Relaxed structures: P4/mmm TiAl(101) on Fddd RuGa2(010)

3 cells of TiAl(101) on 2 of RuGa2(010), with [10-1] along [101]; the film is strained by +1.9% and −3.5% in the plane and +0.4% along its normal. The learned potential PET-MAD placed the film on the substrate, for up to three pairs of terminations. DFT then relaxed up to 6 Å on each side of the interface, with the rest of the substrate held and the rest of the film rigid, and the same atoms of each slab alone.

The interface (15 Al, 44 Ga, 22 Ru and 15 Ti atoms), relaxed in r2SCAN+rVV10:
96
Lattice="-2.3571 4.3342 0 -7.0712 -4.3342 0 0 0 46.08" pbc="T T F"
Ga -9.407 -0.016 6.767
Ga -4.693 -0.016 6.767
Ru -5.883 -2.175 7.511
Ru -3.525 2.159 7.511
Ga -7.054 -0.003 7.949
Ga -2.34 -0.003 7.949
Ga -8.243 -2.166 8.604
Ga -5.886 2.168 8.604
Ru -9.425 -0.002 9.468
Ru -4.711 -0.002 9.468
Ga -5.888 -2.171 10.031
Ga -3.531 2.163 10.031
Ga -7.069 -0.003 10.764
Ga -2.355 -0.003 10.764
Ru -8.248 -2.168 11.459
Ru -5.891 2.166 11.459
Ga -4.714 0 12.074
Ga 0 0 12.074
Ga -5.893 -2.167 12.794
Ga -3.536 2.167 12.794
Ru -7.071 0 13.454
Ru -2.357 0 13.454
Ga -3.536 -2.167 14.113
Ga -1.179 2.167 14.113
Ga -4.714 0 14.833
Ga 0 0 14.833
Ru -5.893 -2.167 15.493
Ru -3.536 2.167 15.493
Ga -7.071 0 16.152
Ga -2.357 0 16.152
Ga -3.536 -2.167 16.873
Ga -1.179 2.167 16.873
Ru -4.714 0 17.532
Ru 0 0 17.532
Ga -5.893 -2.167 18.192
Ga -3.536 2.167 18.192
Ga -7.071 0 18.912
Ga -2.357 0 18.912
Ru -3.536 -2.167 19.572
Ru -1.179 2.167 19.572
Ga -4.714 0 20.231
Ga 0 0 20.231
Ga -5.893 -2.167 20.952
Ga -3.536 2.167 20.952
Ru -7.071 0 21.611
Ru -2.357 0 21.611
Ga -3.536 -2.167 22.271
Ga -1.179 2.167 22.271
Ga -4.714 0 22.991
Ga 0 0 22.991
Ru -5.895 -2.166 23.672
Ru -3.54 2.167 23.661
Ga -2.358 0.003 24.26
Ga -7.073 0.003 24.352
Ga -8.23 -2.168 25.02
Ga -3.556 -2.158 25.02
Ru -4.723 0.01 25.671
Ru -0.016 -0.01 25.667
Ga -3.525 2.159 26.416
Ga -5.89 -2.188 26.454
Ga -2.346 -0.017 26.94
Ga -7.038 -0.021 27.329
Ru -8.191 -2.227 27.779
Ru -3.625 -2.107 27.798
Ga -4.507 0.276 28.124
Ga -2.5 4.113 28.139
Al -5.868 -2.138 29.484
Al -3.481 -0.768 30.102
Al -1.162 0.762 30.113
Ti -3.498 2.15 30.06
Ti -8.132 -0.767 30.163
Ti -5.89 0.814 30.174
Ti -5.131 -0.824 32.349
Ti -2.757 0.664 32.342
Ti -7.441 -2.237 32.383
Al -7.468 0.643 32.437
Al -5.104 2.131 32.414
Al -2.76 3.557 32.392
Ti -6.788 -3.637 34.699
Ti -4.431 -2.193 34.699
Al -6.788 -0.748 34.699
Ti -2.074 -0.748 34.699
Al -4.431 0.697 34.699
Al -2.074 2.141 34.699
Al -6.081 -2.179 37.02
Ti -8.432 -0.733 36.992
Al -3.724 -0.734 37.02
Ti -6.075 0.711 36.992
Al -1.367 0.71 37.02
Ti -3.717 2.156 36.992
Ti -7.757 -2.176 39.284
Ti -5.4 -0.731 39.284
Ti -3.043 0.713 39.284
Al -7.743 0.74 39.398
Al -5.386 2.185 39.398
Al -3.029 3.63 39.398

The strained slab of P4/mmm TiAl(101) alone (15 Al and 15 Ti atoms), relaxed in r2SCAN+rVV10:
30
Lattice="-2.3571 4.3342 0 -7.0712 -4.3342 0 0 0 22.4" pbc="T T F"
Al -5.844 -2.264 6.506
Al -3.487 -0.819 6.505
Al -1.13 0.626 6.504
Ti -8.191 -0.787 6.628
Ti -5.833 0.66 6.628
Ti -3.476 2.104 6.627
Ti -7.507 -2.226 8.889
Ti -5.15 -0.782 8.889
Al -7.505 0.672 8.879
Ti -2.793 0.664 8.889
Al -5.148 2.117 8.88
Al -2.792 3.561 8.88
Ti -6.806 -3.655 11.199
Ti -4.449 -2.21 11.199
Al -6.806 -0.765 11.199
Ti -2.092 -0.765 11.199
Al -4.449 0.679 11.199
Al -2.092 2.124 11.199
Al -6.099 -2.197 13.519
Ti -8.45 -0.751 13.492
Al -3.742 -0.752 13.519
Ti -6.093 0.694 13.492
Al -1.385 0.693 13.519
Ti -3.736 2.139 13.492
Ti -7.775 -2.194 15.784
Ti -5.418 -0.749 15.784
Ti -3.061 0.696 15.784
Al -7.761 0.723 15.897
Al -5.404 2.168 15.897
Al -3.047 3.612 15.897
